Relaxed surfaces of Cr5B3 (I4/mcm)

Miller indices refer to the conventional cell with roughly a = 5.4 Å, c = 9.9 Å. A slab's termination, or an adsorbate's site, needn't be the most stable one. Unless it was free, the lattice is the bulk crystal's, which may come from another functional.

A (102) slab with H added as an adsorbate (B60Cr100H), relaxed in RPBE with the first 84 atoms held:
161
Lattice="10.9312 0 0 0 14.8216 0 0 0 22.5513" pbc="T T F"
B 2.006 3.832 5.867
B 7.471 3.832 5.867
B 3.46 11.242 5.867
B 8.925 11.242 5.867
Cr 1.71 1.655 6.058
Cr 7.176 1.655 6.058
Cr 3.755 9.065 6.058
Cr 9.221 9.065 6.058
Cr 1.025 5.677 6.343
Cr 6.49 5.677 6.343
Cr 4.441 13.088 6.343
Cr 9.906 13.088 6.343
B 3.354 2.927 6.438
B 8.82 2.927 6.438
Cr 5.432 3.474 6.385
Cr 10.898 3.474 6.385
B 2.111 10.337 6.438
B 7.577 10.337 6.438
Cr 0.033 10.885 6.385
Cr 5.499 10.885 6.385
B 2.728 7.137 6.451
B 8.194 7.137 6.451
B 2.737 14.548 6.451
B 8.203 14.548 6.451
Cr 4.436 1.084 6.56
Cr 9.902 1.084 6.56
Cr 1.03 8.494 6.56
Cr 6.495 8.494 6.56
Cr 3.556 5.054 6.848
Cr 9.022 5.054 6.848
Cr 1.909 12.465 6.848
Cr 7.375 12.465 6.848
B 0.576 1.84 7.746
B 6.042 1.84 7.746
Cr 4.532 7.067 7.7
Cr 9.998 7.067 7.7
B 4.89 9.25 7.746
B 10.355 9.25 7.746
Cr 0.933 14.478 7.7
Cr 6.399 14.478 7.7
Cr 1.763 3.675 8.04
Cr 7.228 3.675 8.04
Cr 3.703 11.086 8.04
Cr 9.169 11.086 8.04
Cr 2.712 1.372 8.14
Cr 8.177 1.372 8.14
Cr 2.754 8.782 8.14
Cr 8.22 8.782 8.14
B 5.426 5.05 8.173
B 10.891 5.05 8.173
B 0.04 12.461 8.173
B 5.505 12.461 8.173
Cr 1.769 6.432 8.334
Cr 7.234 6.432 8.334
Cr 3.697 13.842 8.334
Cr 9.162 13.842 8.334
B 4.803 0.891 8.619
B 10.268 0.891 8.619
Cr 4.48 3.051 8.609
Cr 9.946 3.051 8.609
B 0.663 8.301 8.619
B 6.128 8.301 8.619
Cr 0.985 10.462 8.609
Cr 6.451 10.462 8.609
Cr 3.645 5.074 9.576
Cr 9.11 5.074 9.576
B 3.384 7.237 9.574
B 8.85 7.237 9.574
Cr 1.821 12.485 9.576
Cr 7.286 12.485 9.576
B 2.081 14.648 9.574
B 7.547 14.648 9.574
Cr 0.904 1.675 9.887
Cr 6.37 1.675 9.887
Cr 4.561 9.086 9.887
Cr 10.027 9.086 9.887
B 2.696 3.054 10.026
B 8.161 3.054 10.026
Cr 0 6.76 10.026
Cr 5.466 6.76 10.026
B 2.77 10.465 10.026
B 8.235 10.465 10.026
Cr 0 14.17 10.026
Cr 5.466 14.17 10.026
Cr 0.901 4.433 10.164
Cr 6.37 4.434 10.164
Cr 4.561 11.844 10.165
Cr 10.027 11.844 10.164
Cr 3.644 1.034 10.474
Cr 9.111 1.035 10.476
B 2.082 6.284 10.472
B 7.547 6.282 10.477
Cr 1.821 8.445 10.475
Cr 7.287 8.444 10.475
B 3.385 13.693 10.477
B 8.851 13.694 10.477
Cr 4.479 3.056 11.44
B 4.803 5.219 11.431
B 10.267 5.216 11.439
Cr 0.985 10.468 11.443
Cr 6.451 10.468 11.442
B 0.663 12.628 11.431
B 6.129 12.628 11.432
Cr 9.945 3.056 11.452
Cr 3.697 7.09 11.717
Cr 9.167 7.08 11.72
Cr 1.769 14.499 11.715
Cr 7.236 14.499 11.718
B 5.426 1.057 11.879
B 10.893 1.064 11.882
Cr 2.714 4.737 11.897
Cr 8.172 4.732 11.907
B 0.04 8.469 11.88
B 5.506 8.469 11.88
Cr 2.754 12.148 11.911
Cr 8.221 12.148 11.911
Cr 1.76 2.437 12.017
Cr 7.226 2.435 12.01
Cr 3.703 9.845 12.012
Cr 9.168 9.844 12.011
B 0.589 4.269 12.297
B 6.034 4.27 12.306
Cr 0.939 6.451 12.339
Cr 6.4 6.452 12.35
B 4.891 11.679 12.306
B 10.356 11.68 12.306
Cr 10.001 13.865 12.349
Cr 4.534 13.86 12.352
Cr 3.558 1.053 13.2
Cr 9.033 1.059 13.202
Cr 1.912 8.464 13.203
Cr 7.378 8.463 13.203
Cr 4.419 5.022 13.488
Cr 9.92 5.038 13.505
Cr 1.031 12.441 13.489
Cr 6.496 12.436 13.492
B 3.357 3.182 13.608
B 8.808 3.185 13.559
B 2.732 6.379 13.596
B 8.208 6.37 13.595
B 2.11 10.594 13.613
B 7.576 10.592 13.615
B 2.728 13.795 13.6
B 8.197 13.796 13.599
Cr 1.015 0.438 13.703
Cr 6.492 0.431 13.708
Cr 5.435 2.631 13.665
Cr 10.901 2.647 13.712
Cr 4.437 7.839 13.707
Cr 9.91 7.845 13.712
Cr 0.032 10.042 13.666
Cr 5.498 10.044 13.666
Cr 1.712 4.451 14.019
Cr 7.168 4.451 13.986
Cr 3.755 11.866 13.993
Cr 9.219 11.866 13.99
B 2.021 2.265 14.178
B 7.478 2.277 14.178
B 3.458 9.687 14.183
B 8.925 9.689 14.187
H 0.043 4.134 14.783

A (102) slab with H added as an adsorbate (B60Cr100H), relaxed in RPBE with the first 84 atoms held:
161
Lattice="10.9312 0 0 0 14.8216 0 0 0 22.5513" pbc="T T F"
B 2.006 3.832 5.867
B 7.471 3.832 5.867
B 3.46 11.242 5.867
B 8.925 11.242 5.867
Cr 1.71 1.655 6.058
Cr 7.176 1.655 6.058
Cr 3.755 9.065 6.058
Cr 9.221 9.065 6.058
Cr 1.025 5.677 6.343
Cr 6.49 5.677 6.343
Cr 4.441 13.088 6.343
Cr 9.906 13.088 6.343
B 3.354 2.927 6.438
B 8.82 2.927 6.438
Cr 5.432 3.474 6.385
Cr 10.898 3.474 6.385
B 2.111 10.337 6.438
B 7.577 10.337 6.438
Cr 0.033 10.885 6.385
Cr 5.499 10.885 6.385
B 2.728 7.137 6.451
B 8.194 7.137 6.451
B 2.737 14.548 6.451
B 8.203 14.548 6.451
Cr 4.436 1.084 6.56
Cr 9.902 1.084 6.56
Cr 1.03 8.494 6.56
Cr 6.495 8.494 6.56
Cr 3.556 5.054 6.848
Cr 9.022 5.054 6.848
Cr 1.909 12.465 6.848
Cr 7.375 12.465 6.848
B 0.576 1.84 7.746
B 6.042 1.84 7.746
Cr 4.532 7.067 7.7
Cr 9.998 7.067 7.7
B 4.89 9.25 7.746
B 10.355 9.25 7.746
Cr 0.933 14.478 7.7
Cr 6.399 14.478 7.7
Cr 1.763 3.675 8.04
Cr 7.228 3.675 8.04
Cr 3.703 11.086 8.04
Cr 9.169 11.086 8.04
Cr 2.712 1.372 8.14
Cr 8.177 1.372 8.14
Cr 2.754 8.782 8.14
Cr 8.22 8.782 8.14
B 5.426 5.05 8.173
B 10.891 5.05 8.173
B 0.04 12.461 8.173
B 5.505 12.461 8.173
Cr 1.769 6.432 8.334
Cr 7.234 6.432 8.334
Cr 3.697 13.842 8.334
Cr 9.162 13.842 8.334
B 4.803 0.891 8.619
B 10.268 0.891 8.619
Cr 4.48 3.051 8.609
Cr 9.946 3.051 8.609
B 0.663 8.301 8.619
B 6.128 8.301 8.619
Cr 0.985 10.462 8.609
Cr 6.451 10.462 8.609
Cr 3.645 5.074 9.576
Cr 9.11 5.074 9.576
B 3.384 7.237 9.574
B 8.85 7.237 9.574
Cr 1.821 12.485 9.576
Cr 7.286 12.485 9.576
B 2.081 14.648 9.574
B 7.547 14.648 9.574
Cr 0.904 1.675 9.887
Cr 6.37 1.675 9.887
Cr 4.561 9.086 9.887
Cr 10.027 9.086 9.887
B 2.696 3.054 10.026
B 8.161 3.054 10.026
Cr 0 6.76 10.026
Cr 5.466 6.76 10.026
B 2.77 10.465 10.026
B 8.235 10.465 10.026
Cr 0 14.17 10.026
Cr 5.466 14.17 10.026
Cr 0.903 4.431 10.166
Cr 6.371 4.433 10.162
Cr 4.561 11.844 10.164
Cr 10.027 11.843 10.164
Cr 3.645 1.033 10.474
Cr 9.111 1.035 10.475
B 2.079 6.281 10.478
B 7.545 6.282 10.475
Cr 1.82 8.446 10.476
Cr 7.286 8.445 10.474
B 3.385 13.693 10.477
B 8.851 13.693 10.477
Cr 4.48 3.056 11.441
Cr 9.945 3.06 11.446
B 4.802 5.216 11.43
B 10.268 5.218 11.437
Cr 0.984 10.467 11.44
Cr 6.45 10.469 11.44
B 0.663 12.628 11.431
B 6.129 12.629 11.432
Cr 3.695 7.084 11.715
Cr 9.159 7.086 11.714
Cr 1.769 14.498 11.717
Cr 7.236 14.499 11.718
B 5.428 1.057 11.879
B 10.893 1.058 11.878
Cr 2.711 4.738 11.912
Cr 8.172 4.734 11.903
B 0.036 8.469 11.887
B 5.504 8.47 11.877
Cr 2.754 12.147 11.91
Cr 8.22 12.148 11.912
Cr 1.765 2.43 12.013
Cr 7.231 2.433 12.011
Cr 3.702 9.844 12.013
Cr 9.167 9.846 12.01
B 0.579 4.263 12.305
B 6.042 4.267 12.3
Cr 6.396 6.453 12.346
B 4.89 11.68 12.305
B 10.355 11.678 12.306
Cr 0.932 6.457 12.367
Cr 4.534 13.861 12.35
Cr 10 13.862 12.352
Cr 3.558 1.051 13.202
Cr 9.025 1.053 13.203
Cr 1.919 8.47 13.206
Cr 7.37 8.467 13.201
Cr 4.446 5.02 13.49
Cr 9.917 5.043 13.513
Cr 1.029 12.435 13.49
Cr 6.497 12.436 13.49
B 3.362 3.176 13.61
B 8.826 3.188 13.595
B 2.767 6.373 13.59
B 8.195 6.386 13.594
B 2.11 10.593 13.617
B 7.575 10.593 13.614
B 2.729 13.792 13.599
B 8.196 13.792 13.601
Cr 1.026 0.429 13.708
Cr 6.497 0.433 13.709
Cr 5.441 2.633 13.665
Cr 10.906 2.635 13.669
Cr 4.445 7.848 13.71
Cr 9.9 7.834 13.723
Cr 0.032 10.037 13.663
Cr 5.498 10.047 13.667
Cr 1.723 4.433 13.998
Cr 7.178 4.458 13.984
Cr 3.757 11.867 13.993
Cr 9.222 11.863 13.994
H 0.069 6.366 14.087
B 2.012 2.274 14.188
B 7.483 2.281 14.181
B 3.461 9.691 14.188
B 8.923 9.687 14.181

A (102) slab with N added as an adsorbate (B60Cr100N), relaxed in RPBE with the first 84 atoms held:
161
Lattice="10.9312 0 0 0 14.8216 0 0 0 22.5513" pbc="T T F"
B 2.006 3.832 5.867
B 7.471 3.832 5.867
B 3.46 11.242 5.867
B 8.925 11.242 5.867
Cr 1.71 1.655 6.058
Cr 7.176 1.655 6.058
Cr 3.755 9.065 6.058
Cr 9.221 9.065 6.058
Cr 1.025 5.677 6.343
Cr 6.49 5.677 6.343
Cr 4.441 13.088 6.343
Cr 9.906 13.088 6.343
B 3.354 2.927 6.438
B 8.82 2.927 6.438
Cr 5.432 3.474 6.385
Cr 10.898 3.474 6.385
B 2.111 10.337 6.438
B 7.577 10.337 6.438
Cr 0.033 10.885 6.385
Cr 5.499 10.885 6.385
B 2.728 7.137 6.451
B 8.194 7.137 6.451
B 2.737 14.548 6.451
B 8.203 14.548 6.451
Cr 4.436 1.084 6.56
Cr 9.902 1.084 6.56
Cr 1.03 8.494 6.56
Cr 6.495 8.494 6.56
Cr 3.556 5.054 6.848
Cr 9.022 5.054 6.848
Cr 1.909 12.465 6.848
Cr 7.375 12.465 6.848
B 0.576 1.84 7.746
B 6.042 1.84 7.746
Cr 4.532 7.067 7.7
Cr 9.998 7.067 7.7
B 4.89 9.25 7.746
B 10.355 9.25 7.746
Cr 0.933 14.478 7.7
Cr 6.399 14.478 7.7
Cr 1.763 3.675 8.04
Cr 7.228 3.675 8.04
Cr 3.703 11.086 8.04
Cr 9.169 11.086 8.04
Cr 2.712 1.372 8.14
Cr 8.177 1.372 8.14
Cr 2.754 8.782 8.14
Cr 8.22 8.782 8.14
B 5.426 5.05 8.173
B 10.891 5.05 8.173
B 0.04 12.461 8.173
B 5.505 12.461 8.173
Cr 1.769 6.432 8.334
Cr 7.234 6.432 8.334
Cr 3.697 13.842 8.334
Cr 9.162 13.842 8.334
B 4.803 0.891 8.619
B 10.268 0.891 8.619
Cr 4.48 3.051 8.609
Cr 9.946 3.051 8.609
B 0.663 8.301 8.619
B 6.128 8.301 8.619
Cr 0.985 10.462 8.609
Cr 6.451 10.462 8.609
Cr 3.645 5.074 9.576
Cr 9.11 5.074 9.576
B 3.384 7.237 9.574
B 8.85 7.237 9.574
Cr 1.821 12.485 9.576
Cr 7.286 12.485 9.576
B 2.081 14.648 9.574
B 7.547 14.648 9.574
Cr 0.904 1.675 9.887
Cr 6.37 1.675 9.887
Cr 4.561 9.086 9.887
Cr 10.027 9.086 9.887
B 2.696 3.054 10.026
B 8.161 3.054 10.026
Cr 0 6.76 10.026
Cr 5.466 6.76 10.026
B 2.77 10.465 10.026
B 8.235 10.465 10.026
Cr 0 14.17 10.026
Cr 5.466 14.17 10.026
Cr 0.907 4.443 10.165
Cr 6.368 4.434 10.159
Cr 4.563 11.846 10.167
Cr 10.027 11.841 10.168
Cr 3.643 1.038 10.476
Cr 9.109 1.031 10.474
B 2.085 6.28 10.475
B 7.545 6.284 10.472
Cr 1.823 8.441 10.475
Cr 7.291 8.445 10.476
B 3.384 13.696 10.48
B 8.85 13.69 10.479
Cr 4.469 3.06 11.448
Cr 9.933 3.059 11.447
B 4.801 5.216 11.427
B 10.254 5.211 11.44
Cr 0.988 10.466 11.44
Cr 6.458 10.463 11.446
B 0.665 12.63 11.432
B 6.133 12.628 11.436
Cr 3.704 7.092 11.692
Cr 9.157 7.078 11.717
Cr 1.766 14.505 11.723
Cr 7.235 14.495 11.721
B 5.416 1.06 11.887
B 10.89 1.059 11.882
Cr 8.148 4.709 11.868
Cr 2.719 4.755 11.924
B 0.042 8.459 11.889
B 5.511 8.475 11.878
Cr 8.227 12.14 11.918
Cr 2.757 12.152 11.911
Cr 7.22 2.424 12.009
Cr 1.757 2.452 12.016
Cr 3.7 9.848 12.016
Cr 9.18 9.826 12.024
B 0.579 4.245 12.27
B 6.033 4.263 12.299
Cr 6.397 6.451 12.344
B 4.897 11.683 12.309
B 10.361 11.678 12.311
Cr 0.924 6.444 12.366
Cr 4.534 13.867 12.352
Cr 9.998 13.862 12.352
Cr 3.535 1.082 13.215
Cr 9.018 1.053 13.197
Cr 1.966 8.493 13.198
Cr 7.383 8.462 13.2
Cr 4.443 5.032 13.49
Cr 9.932 5.055 13.545
B 8.195 6.364 13.542
Cr 1.036 12.442 13.49
Cr 6.511 12.426 13.496
B 3.325 3.231 13.622
B 8.811 3.183 13.595
B 2.832 6.409 13.568
B 2.117 10.607 13.626
B 7.598 10.569 13.642
B 2.732 13.809 13.605
B 8.203 13.787 13.607
Cr 6.491 0.427 13.71
Cr 1.028 0.45 13.716
Cr 5.42 2.644 13.669
Cr 10.892 2.65 13.656
Cr 4.459 7.878 13.711
Cr 0.044 10.034 13.658
Cr 5.512 10.05 13.671
Cr 10.072 7.734 13.795
Cr 7.185 4.465 13.962
Cr 1.58 4.594 14.031
Cr 9.226 11.844 14.001
Cr 3.763 11.882 13.993
B 1.99 2.32 14.186
B 7.465 2.274 14.174
N 0.277 6.196 14.245
B 8.956 9.631 14.179
B 3.473 9.711 14.196

A (102) slab with N added as an adsorbate (B60Cr100N), relaxed in RPBE with the first 84 atoms held:
161
Lattice="10.9312 0 0 0 14.8216 0 0 0 22.5513" pbc="T T F"
B 2.006 3.832 5.867
B 7.471 3.832 5.867
B 3.46 11.242 5.867
B 8.925 11.242 5.867
Cr 1.71 1.655 6.058
Cr 7.176 1.655 6.058
Cr 3.755 9.065 6.058
Cr 9.221 9.065 6.058
Cr 1.025 5.677 6.343
Cr 6.49 5.677 6.343
Cr 4.441 13.088 6.343
Cr 9.906 13.088 6.343
B 3.354 2.927 6.438
B 8.82 2.927 6.438
Cr 5.432 3.474 6.385
Cr 10.898 3.474 6.385
B 2.111 10.337 6.438
B 7.577 10.337 6.438
Cr 0.033 10.885 6.385
Cr 5.499 10.885 6.385
B 2.728 7.137 6.451
B 8.194 7.137 6.451
B 2.737 14.548 6.451
B 8.203 14.548 6.451
Cr 4.436 1.084 6.56
Cr 9.902 1.084 6.56
Cr 1.03 8.494 6.56
Cr 6.495 8.494 6.56
Cr 3.556 5.054 6.848
Cr 9.022 5.054 6.848
Cr 1.909 12.465 6.848
Cr 7.375 12.465 6.848
B 0.576 1.84 7.746
B 6.042 1.84 7.746
Cr 4.532 7.067 7.7
Cr 9.998 7.067 7.7
B 4.89 9.25 7.746
B 10.355 9.25 7.746
Cr 0.933 14.478 7.7
Cr 6.399 14.478 7.7
Cr 1.763 3.675 8.04
Cr 7.228 3.675 8.04
Cr 3.703 11.086 8.04
Cr 9.169 11.086 8.04
Cr 2.712 1.372 8.14
Cr 8.177 1.372 8.14
Cr 2.754 8.782 8.14
Cr 8.22 8.782 8.14
B 5.426 5.05 8.173
B 10.891 5.05 8.173
B 0.04 12.461 8.173
B 5.505 12.461 8.173
Cr 1.769 6.432 8.334
Cr 7.234 6.432 8.334
Cr 3.697 13.842 8.334
Cr 9.162 13.842 8.334
B 4.803 0.891 8.619
B 10.268 0.891 8.619
Cr 4.48 3.051 8.609
Cr 9.946 3.051 8.609
B 0.663 8.301 8.619
B 6.128 8.301 8.619
Cr 0.985 10.462 8.609
Cr 6.451 10.462 8.609
Cr 3.645 5.074 9.576
Cr 9.11 5.074 9.576
B 3.384 7.237 9.574
B 8.85 7.237 9.574
Cr 1.821 12.485 9.576
Cr 7.286 12.485 9.576
B 2.081 14.648 9.574
B 7.547 14.648 9.574
Cr 0.904 1.675 9.887
Cr 6.37 1.675 9.887
Cr 4.561 9.086 9.887
Cr 10.027 9.086 9.887
B 2.696 3.054 10.026
B 8.161 3.054 10.026
Cr 0 6.76 10.026
Cr 5.466 6.76 10.026
B 2.77 10.465 10.026
B 8.235 10.465 10.026
Cr 0 14.17 10.026
Cr 5.466 14.17 10.026
Cr 0.894 4.433 10.166
Cr 6.374 4.433 10.162
Cr 4.562 11.844 10.164
Cr 10.026 11.843 10.163
Cr 3.641 1.036 10.475
Cr 9.113 1.038 10.479
B 2.084 6.282 10.465
B 7.545 6.284 10.475
Cr 1.822 8.446 10.473
Cr 7.288 8.444 10.476
B 3.384 13.692 10.477
B 8.852 13.694 10.475
Cr 4.482 3.054 11.44
B 4.804 5.219 11.427
Cr 0.983 10.465 11.441
Cr 6.452 10.468 11.442
B 0.664 12.627 11.43
B 6.131 12.628 11.432
Cr 9.938 3.061 11.478
B 10.263 5.214 11.465
Cr 3.699 7.09 11.714
Cr 9.159 7.076 11.722
Cr 1.765 14.5 11.721
Cr 7.242 14.498 11.718
B 5.426 1.051 11.877
B 10.892 1.068 11.896
Cr 2.723 4.744 11.895
Cr 8.164 4.739 11.897
B 0.038 8.464 11.884
B 5.507 8.471 11.881
Cr 2.755 12.143 11.906
Cr 8.221 12.147 11.91
Cr 7.22 2.429 12.004
Cr 1.756 2.457 12.009
Cr 3.705 9.844 12.013
Cr 9.166 9.847 12.011
B 0.596 4.273 12.312
B 6.036 4.269 12.299
Cr 0.949 6.446 12.303
Cr 6.4 6.454 12.346
B 4.892 11.678 12.306
B 10.358 11.679 12.307
Cr 4.537 13.857 12.346
Cr 10.001 13.863 12.347
Cr 9.027 1.05 13.193
Cr 3.555 1.055 13.191
Cr 1.915 8.459 13.201
Cr 7.375 8.465 13.205
B 8.779 3.183 13.467
Cr 4.43 5.024 13.486
Cr 1.036 12.442 13.488
Cr 6.498 12.437 13.491
B 3.354 3.201 13.574
Cr 9.951 5.019 13.617
B 2.738 6.365 13.582
B 8.209 6.37 13.59
B 2.111 10.591 13.609
B 7.573 10.593 13.611
B 2.738 13.794 13.605
B 8.197 13.796 13.602
Cr 1.025 0.421 13.704
Cr 6.496 0.437 13.709
Cr 5.437 2.632 13.663
Cr 4.432 7.837 13.709
Cr 9.886 7.856 13.716
Cr 0.034 10.035 13.663
Cr 5.495 10.044 13.669
Cr 10.903 2.688 13.778
Cr 7.172 4.459 13.973
Cr 3.756 11.862 13.992
Cr 9.218 11.866 13.99
B 2.05 2.235 14.129
Cr 1.638 4.456 14.093
B 7.482 2.283 14.171
B 3.456 9.684 14.185
B 8.922 9.694 14.188
N 0.044 4.246 14.94

A (213) slab with Cl added as an adsorbate (B60ClCr100), relaxed in RPBE with the first 81 atoms held:
161
Lattice="6.3232 0 0 -1.599 23.982 0 0 0 24.1389" pbc="T T F"
Cr -1.377 23.938 6.048
B 0.605 5.789 6.563
B 4.326 7.884 6.621
B 1.179 8.887 6.627
B 2.948 17.762 6.569
B 0.345 19.863 6.62
B 3.543 20.825 6.62
Cr 2.359 4.594 6.668
Cr 4.709 16.58 6.671
Cr 3.957 0.355 6.796
Cr -0.061 12.362 6.834
B 3.482 22.535 6.787
Cr 1.534 1.723 6.924
Cr 0.081 3.75 6.892
B 1.147 10.573 6.947
Cr 3.894 13.704 6.95
Cr 2.43 15.717 6.895
Cr -0.856 21.66 6.93
B 5.642 1.693 6.961
Cr 4.713 5.759 7.019
Cr 3.116 9.652 6.974
Cr 0.732 17.736 7.018
Cr 2.311 7.102 7.097
B 1.686 13.683 7.082
Cr 4.666 19.062 7.1
Cr 1.558 21.625 7.126
Cr 5.526 9.644 7.155
B 0.376 23.519 7.339
Cr 3.953 3.024 7.373
B 4.362 11.516 7.383
Cr -0.011 15.002 7.39
Cr -0.058 7.494 7.663
Cr 2.284 19.475 7.658
Cr 2.35 11.931 8.193
Cr 4.706 23.938 8.314
B 1.967 3.356 8.384
B 4.313 15.338 8.381
B 4.599 1.307 8.523
B 0.646 13.29 8.537
B 5.144 4.35 8.573
B 1.176 16.34 8.577
Cr 0.78 5.262 8.721
Cr 3.947 7.904 8.723
Cr 3.137 17.244 8.73
Cr -0.02 19.887 8.725
Cr 1.534 9.25 8.766
Cr 0.006 11.223 8.817
Cr 3.889 21.233 8.755
Cr 2.373 23.207 8.798
Cr 4.739 13.197 8.927
Cr 2.397 1.192 8.952
Cr -0.028 2.529 9.033
Cr 3.155 5.195 8.992
Cr -0.813 17.174 8.996
B 5.144 6.109 9.057
Cr 2.324 14.538 9.053
B 1.177 18.096 9.059
B 1.742 21.109 9.146
B 5.704 9.124 9.162
Cr 3.972 10.452 9.333
B 4.323 19.079 9.349
Cr 0.008 22.443 9.316
B 1.965 7.091 9.354
Cr 3.963 2.952 9.813
Cr 0.008 14.946 9.829
Cr -0.027 7.44 10.32
B 1.98 10.842 10.306
Cr 2.334 19.431 10.318
B 4.344 22.814 10.324
B 0.635 20.769 10.544
Cr 1.61 3.38 10.593
B 4.597 8.779 10.552
B 5.133 11.809 10.582
Cr 3.978 15.374 10.607
B 1.19 23.796 10.58
Cr 4.754 0.734 10.655
Cr 5.488 4.707 10.699
Cr 0.779 12.731 10.654
Cr 1.529 16.698 10.709
Cr 3.961 6.693 10.819
Cr 0 18.684 10.819
Cr 2.434 8.68 10.94
Cr 4.793 20.672 10.926
Cr 0.816 0.654 10.984
Cr -0.011 10.007 11.046
Cr 3.167 12.652 10.985
Cr 2.344 21.993 11.041
B 2.788 1.578 11.055
B 3.325 4.607 11.087
B 5.133 13.573 11.059
B -0.636 16.599 11.093
B 5.943 2.546 11.33
Cr 1.625 5.947 11.32
B 1.979 14.556 11.315
Cr 3.986 17.938 11.321
Cr 3.96 10.435 11.828
Cr 0.003 22.417 11.819
Cr 3.95 2.936 12.308
B -0.365 6.294 12.286
Cr -0.008 14.925 12.325
B 2.005 18.295 12.29
B 2.22 4.264 12.476
B 4.582 16.258 12.492
B 2.779 7.277 12.582
Cr 4.768 8.191 12.646
Cr 1.628 10.857 12.606
B -1.185 19.274 12.576
Cr 0.807 20.181 12.622
Cr 3.991 22.827 12.603
Cr 3.175 0.197 12.697
Cr -0.797 12.194 12.688
Cr 1.6 2.164 12.824
Cr 3.948 14.163 12.84
Cr 0.067 4.135 12.872
Cr 3.977 5.481 12.916
Cr 0.82 8.123 12.919
Cr 2.435 16.142 12.886
Cr 0.02 17.481 12.91
Cr 3.178 20.14 12.938
B 0.96 0.1 13.085
B 2.779 9.036 13.066
B 3.324 12.08 13.117
B -1.19 21.03 13.059
B -0.367 10.03 13.255
Cr 1.617 13.432 13.325
B 1.998 22.029 13.276
Cr 5.571 1.445 13.435
Cr 1.659 5.892 13.975
Cr 4.048 17.89 13.972
B 3.562 1.852 14.248
Cr -0.008 22.355 14.223
Cr 3.97 10.363 14.266
B -0.376 13.851 14.304
Cr 2.402 3.743 14.483
Cr 5.614 6.282 14.544
Cr 4.764 15.748 14.515
Cr 1.658 18.339 14.529
B 4.67 23.696 14.534
Cr 3.211 7.627 14.62
Cr -0.698 19.636 14.611
B 0.457 2.812 14.686
Cr 4.807 3.73 14.666
Cr 1.519 9.636 14.748
Cr 0.065 11.663 14.715
B 2.281 11.695 14.677
Cr 0.86 15.712 14.708
Cr 2.496 23.684 14.703
Cr 1.657 1.029 14.793
Cr 3.964 13.037 14.842
B 2.841 14.84 14.857
Cr 3.972 21.651 14.859
B 0.422 4.497 15.01
B 3.6 5.503 15.019
Cr 5.565 8.792 14.971
B 2.779 16.552 15.015
B -0.34 17.508 15.013
B 3.397 19.588 15.044
Cr 1.628 20.797 15.036
B 0.996 7.596 15.076
Cr 1.379 13.434 15.589
Cl 2.554 22.278 16.691
